Relaxed structures from a DFT study of these cases:
- the reaction Ga(HCOO)2* + F* + HCOOH(g) → Ga(HCOO)3* + HF(g) at a top Ga atom (originally bonded to 5 F) on GaF3(01-12) at its fivefold site
- the reaction Ga(HCOO)3* → Ga vacancy + Ga(HCOO)3(g) at a top Ga atom (originally bonded to 5 F) on GaF3(01-12) at its fivefold site
- the reaction Ga* + 3 F* → Ga vacancy + GaF3(g) at a top Ga atom (originally bonded to 5 F) on GaF3(01-12) at its fivefold site
- the reaction Ga* + 3 F* + 3 HCOOH(g) → Ga vacancy + Ga(HCOO)3(g) + 3 HF(g) at a top Ga atom (originally bonded to 5 F) on GaF3(01-12) at its fivefold site
- the vacancy left by removing a top Ga atom (originally bonded to 5 F) and 3 F on GaF3(01-12) at its fivefold site
- the etch reaction GaF3(s) + 3 HCOOH(g) → Ga(HCOO)3(g) + 3 HF(g) of bulk GaF3 (R-3c)
- a top Ga atom (originally bonded to 5 F) carrying 2 HCOO (the surface has 2 F fewer) on GaF3(01-12) at its fivefold site
- a top Ga atom (originally bonded to 5 F) carrying 3 HCOO (the surface has 3 F fewer) on GaF3(01-12) at its fivefold site

They can include metastable forms and reference structures, such as a clean host or a free molecule. Learned potentials proposed many of the starting structures, and made any amorphous part.

A slab (C3F141Ga48H3O6), relaxed in r2SCAN+rVV10 with the first 56 atoms held:
201
Lattice="14.2072 0 0 0.9766 14.1736 0 0 0 30" pbc="T T F"
F 6.819 0.623 6
F 13.922 0.623 6
F 3.511 4.167 6.001
F 10.614 4.166 6
F 7.306 7.71 6
F 14.411 7.71 6
F 3.999 11.253 6
F 11.103 11.253 6
F 2.131 0.551 7.268
F 9.235 0.551 7.268
F 4.355 1.89 7.332
F 11.459 1.89 7.331
F 5.927 4.095 7.269
F 13.031 4.095 7.268
F 1.047 5.433 7.332
F 8.151 5.433 7.331
F 2.62 7.638 7.269
F 9.723 7.638 7.268
F 4.843 8.977 7.332
F 11.947 8.977 7.331
F 6.415 11.182 7.269
F 13.519 11.181 7.269
F 1.536 12.52 7.332
F 8.639 12.52 7.331
Ga 0.254 0.226 7.605
Ga 7.357 0.226 7.605
Ga 4.05 3.77 7.606
Ga 11.153 3.77 7.605
Ga 0.742 7.313 7.606
Ga 7.846 7.313 7.605
Ga 4.538 10.857 7.606
Ga 11.642 10.857 7.605
Ga 3.792 0.278 8.02
Ga 10.896 0.278 8.02
Ga 0.484 3.821 8.02
Ga 7.588 3.821 8.02
Ga 4.28 7.365 8.02
Ga 11.384 7.365 8.02
Ga 0.973 10.908 8.02
Ga 8.076 10.908 8.02
F 7.137 2.047 8.249
F 14.241 2.047 8.249
F 2.252 3.317 8.225
F 9.355 3.317 8.225
F 3.829 5.591 8.25
F 10.933 5.591 8.249
F 6.048 6.86 8.226
F 13.151 6.86 8.225
F 7.626 9.134 8.249
F 14.729 9.134 8.25
F 2.74 10.403 8.226
F 9.844 10.403 8.225
F 4.318 12.678 8.249
F 11.421 12.678 8.249
F 6.536 13.947 8.225
F 13.639 13.947 8.225
F 11.681 3.427 9.45
F 4.573 3.438 9.456
F 1.224 7.02 9.511
F 8.379 6.984 9.463
F 12.144 10.55 9.492
F 5.033 10.574 9.511
F 1.755 14.081 9.46
F 8.857 14.085 9.467
F 3.419 0.87 9.712
F 10.518 0.869 9.711
F 7.201 4.427 9.706
F 14.304 4.432 9.705
F 3.89 7.974 9.697
F 10.992 7.989 9.691
F 7.743 11.507 9.717
F 14.818 11.521 9.701
F 12.864 0.893 10.845
F 1.005 2.259 10.849
F 2.45 4.44 10.846
F 9.554 4.427 10.836
F 4.81 5.778 10.829
F 11.894 5.778 10.815
F 6.268 7.968 10.84
F 5.77 0.897 10.855
F 8.109 2.251 10.875
F 13.373 7.976 10.934
F 1.506 9.308 10.929
F 8.637 9.316 10.875
F 2.975 11.532 10.916
F 10.077 11.525 10.916
F 5.298 12.872 10.937
F 12.404 12.862 10.912
Ga 0.464 0.48 11.206
Ga 7.567 0.465 11.222
Ga 4.256 4.013 11.198
Ga 11.358 3.999 11.183
Ga 8.065 7.56 11.211
Ga 0.965 7.554 11.322
Ga 4.774 11.095 11.334
Ga 11.869 11.085 11.285
Ga 11.606 7.549 11.414
Ga 4.515 7.552 11.436
Ga 1.215 11.114 11.446
Ga 4.025 0.477 11.483
Ga 11.128 0.463 11.479
Ga 0.712 4.022 11.467
Ga 7.81 4.021 11.469
Ga 8.329 11.099 11.499
F 2.205 0.088 11.835
F 9.318 0.064 11.836
F 3.72 2.316 11.817
F 10.83 2.3 11.825
F 6.003 3.618 11.837
F 13.103 3.613 11.825
F 7.534 5.853 11.833
F 2.72 7.097 11.827
F 9.812 7.136 11.843
F 11.315 9.349 11.843
F 4.217 9.352 11.836
F 6.546 10.625 11.807
F 13.63 10.639 11.793
F 0.905 12.947 11.817
F 8.018 12.932 11.841
F 0.402 5.835 11.864
F 10.972 4.637 12.945
F 7.223 1.127 12.987
F 14.284 1.181 12.952
F 3.874 4.655 12.965
F 7.708 8.189 13.004
F 4.534 11.631 13.132
F 11.591 11.637 13.086
F 11.667 0.132 13.231
F 4.583 0.201 13.226
F 1.238 3.689 13.236
F 8.342 3.712 13.238
F 5.095 7.127 13.162
F 12.126 7.078 13.16
F 0.627 8.1 13.186
F 1.773 10.748 13.169
F 8.903 10.724 13.231
F 13.931 11.836 14.237
F 2.995 8.253 14.274
F 2.116 13.214 14.295
F 2.484 1.188 14.442
F 11.991 2.408 14.392
F 4.87 2.476 14.439
F 5.364 9.434 14.352
F 12.342 9.365 14.356
F 6.866 11.707 14.394
F 9.192 13.092 14.408
F 9.598 1.05 14.515
F 6.256 4.613 14.512
F 13.347 4.599 14.486
F 1.567 5.994 14.459
F 8.579 6.028 14.5
Ga 0.702 0.815 14.627
Ga 4.451 4.248 14.647
Ga 11.554 4.163 14.604
Ga 7.791 0.687 14.672
Ga 8.151 7.809 14.724
F 10.021 8.098 14.742
Ga 12.215 11.274 14.828
Ga 11.806 7.673 14.899
Ga 1.309 7.81 14.931
Ga 4.731 7.802 14.93
Ga 1.523 11.521 14.892
Ga 5.093 11.284 14.974
Ga 11.414 0.649 15.088
Ga 4.286 0.703 15.087
Ga 8.061 4.216 15.096
Ga 0.978 4.281 15.081
Ga 8.6 11.343 15.077
F 13.306 0.276 15.343
F 9.923 3.755 15.34
F 11.324 5.865 15.332
F 4.252 5.962 15.345
F 10.469 10.843 15.343
F 3.226 10.852 15.255
F 4.713 13.114 15.342
F 6.149 0.256 15.374
F 7.606 2.381 15.421
F 2.821 3.833 15.404
F 0.492 2.459 15.453
F 6.522 7.349 15.452
F 8.076 9.479 15.456
O 0.674 9.71 15.47
F 11.945 13.023 15.456
O 13.707 7.27 15.575
C 14.158 10.016 16.515
O 13.078 10.619 16.477
F 5.535 10.801 16.599
F 1.206 12.051 16.556
F 11.169 1.329 16.677
F 3.967 1.369 16.67
F 7.787 4.791 16.72
F 0.59 4.876 16.696
O 1.983 7.71 16.742
O 4.207 8.159 16.719
F 8.446 11.952 16.7
C 13.251 7.315 16.792
O 12.076 7.692 16.919
C 3.099 7.993 17.272
H 14.515 9.674 17.492
H 13.895 7.021 17.619
H 3.091 8.104 18.361

A slab (C3F141Ga48H3O6), relaxed in r2SCAN+rVV10 with the first 56 atoms held:
201
Lattice="14.2072 0 0 0.9766 14.1736 0 0 0 30" pbc="T T F"
F 6.819 0.623 6
F 13.922 0.623 6
F 3.511 4.167 6.001
F 10.614 4.166 6
F 7.306 7.71 6
F 14.411 7.71 6
F 3.999 11.253 6
F 11.103 11.253 6
F 2.131 0.551 7.268
F 9.235 0.551 7.268
F 4.355 1.89 7.332
F 11.459 1.89 7.331
F 5.927 4.095 7.269
F 13.031 4.095 7.268
F 1.047 5.433 7.332
F 8.151 5.433 7.331
F 2.62 7.638 7.269
F 9.723 7.638 7.268
F 4.843 8.977 7.332
F 11.947 8.977 7.331
F 6.415 11.182 7.269
F 13.519 11.181 7.269
F 1.536 12.52 7.332
F 8.639 12.52 7.331
Ga 0.254 0.226 7.605
Ga 7.357 0.226 7.605
Ga 4.05 3.77 7.606
Ga 11.153 3.77 7.605
Ga 0.742 7.313 7.606
Ga 7.846 7.313 7.605
Ga 4.538 10.857 7.606
Ga 11.642 10.857 7.605
Ga 3.792 0.278 8.02
Ga 10.896 0.278 8.02
Ga 0.484 3.821 8.02
Ga 7.588 3.821 8.02
Ga 4.28 7.365 8.02
Ga 11.384 7.365 8.02
Ga 0.973 10.908 8.02
Ga 8.076 10.908 8.02
F 7.137 2.047 8.249
F 14.241 2.047 8.249
F 2.252 3.317 8.225
F 9.355 3.317 8.225
F 3.829 5.591 8.25
F 10.933 5.591 8.249
F 6.048 6.86 8.226
F 13.151 6.86 8.225
F 7.626 9.134 8.249
F 14.729 9.134 8.25
F 2.74 10.403 8.226
F 9.844 10.403 8.225
F 4.318 12.678 8.249
F 11.421 12.678 8.249
F 6.536 13.947 8.225
F 13.639 13.947 8.225
F 11.692 3.433 9.449
F 4.575 3.435 9.455
F 1.214 7.04 9.541
F 8.355 7.018 9.481
F 5.06 10.532 9.462
F 12.166 10.536 9.464
F 1.751 14.067 9.459
F 8.855 14.074 9.461
F 3.412 0.879 9.708
F 10.51 0.873 9.708
F 7.2 4.426 9.699
F 14.318 4.426 9.709
F 3.905 7.983 9.702
F 11.081 7.956 9.729
F 7.699 11.507 9.709
F 14.793 11.486 9.713
F 12.861 0.876 10.846
F 1.013 2.238 10.842
F 8.115 2.243 10.848
F 2.465 4.422 10.845
F 9.569 4.416 10.817
F 4.829 5.784 10.843
F 6.269 7.994 10.85
F 5.759 0.892 10.851
F 11.95 5.784 10.891
F 8.614 9.334 10.919
F 2.938 11.505 10.853
F 10.053 11.53 10.859
F 5.285 12.875 10.874
F 12.384 12.863 10.89
F 13.39 7.984 11.041
F 1.499 9.312 10.97
Ga 0.462 0.469 11.204
Ga 7.565 0.476 11.206
Ga 4.271 4.013 11.198
Ga 11.376 4.01 11.182
Ga 4.746 11.095 11.207
Ga 11.848 11.085 11.215
Ga 8.061 7.557 11.269
Ga 0.978 7.542 11.381
Ga 4.534 7.56 11.445
Ga 4.02 0.478 11.476
Ga 11.12 0.469 11.472
Ga 0.724 4.004 11.469
Ga 7.825 4.019 11.453
Ga 11.623 7.546 11.539
Ga 1.193 11.099 11.474
Ga 8.304 11.114 11.475
F 2.209 0.061 11.822
F 9.31 0.06 11.832
F 3.729 2.305 11.833
F 10.84 2.296 11.823
F 6.013 3.588 11.812
F 13.119 3.58 11.818
F 7.506 5.831 11.815
F 2.758 7.096 11.834
F 9.816 7.075 11.776
F 4.236 9.385 11.846
F 11.323 9.391 11.835
F 6.492 10.691 11.823
F 0.894 12.93 11.807
F 8.001 12.948 11.821
F 0.431 5.809 11.89
F 13.593 10.697 11.851
F 10.987 4.626 12.936
F 0.087 1.133 12.958
F 7.199 1.127 12.973
F 3.903 4.658 12.961
F 7.685 8.137 13.046
F 4.348 11.731 12.973
F 11.475 11.68 13.022
F 4.552 0.127 13.234
F 11.647 0.083 13.226
F 1.27 3.618 13.217
F 8.372 3.654 13.196
F 5.135 7.221 13.188
F 0.755 8.094 13.23
F 1.718 10.75 13.237
F 8.855 10.848 13.225
F 12.105 7.271 13.328
F 10.041 8.429 13.996
F 2.044 13.104 14.216
F 8.642 5.999 14.331
F 3.096 8.242 14.343
F 6.733 11.777 14.315
F 4.878 2.44 14.416
F 12 2.383 14.384
F 6.291 4.573 14.426
F 1.64 5.907 14.42
F 2.489 1.032 14.47
F 9.596 1.045 14.461
F 13.378 4.543 14.476
F 13.803 11.612 14.525
F 9.142 13.129 14.484
Ga 0.684 0.699 14.635
Ga 4.494 4.233 14.633
Ga 11.581 4.159 14.593
F 5.387 9.585 14.624
Ga 7.782 0.756 14.664
Ga 11.983 11.328 14.727
Ga 4.973 11.399 14.652
Ga 8.363 7.822 14.789
Ga 8.119 4.279 15.03
Ga 1.397 7.718 15.011
Ga 4.827 7.776 14.991
F 12.277 9.51 14.959
Ga 1.496 11.416 15.012
Ga 4.296 0.711 15.091
Ga 11.396 0.666 15.069
Ga 1.016 4.22 15.054
Ga 11.358 7.746 15.137
Ga 8.482 11.388 15.062
F 13.254 0.217 15.318
F 9.942 3.704 15.304
F 11.287 5.829 15.284
F 8.006 9.579 15.34
F 6.144 0.284 15.367
F 0.532 2.365 15.415
F 7.624 2.422 15.418
F 2.876 3.774 15.38
F 4.356 5.927 15.366
F 6.627 7.389 15.408
F 3.346 10.928 15.358
O 13.829 7.28 15.538
F 10.319 10.973 15.454
F 4.807 13.045 15.464
F 11.894 13.011 15.48
O 1.035 9.64 15.723
F 9.635 7.631 16.154
F 1.381 12.334 16.524
F 7.788 4.851 16.642
F 3.972 1.313 16.693
F 11.113 1.274 16.676
F 0.628 4.733 16.686
C 13.339 7.197 16.711
O 2.244 7.296 16.71
F 8.02 11.95 16.65
O 4.337 8.144 16.782
O 12.145 7.551 16.879
C 14.639 9.829 16.929
H 14.226 10.839 17.042
C 3.258 7.724 17.301
H 13.908 6.777 17.534
O 14.575 9.002 17.791
H 3.229 7.736 18.396
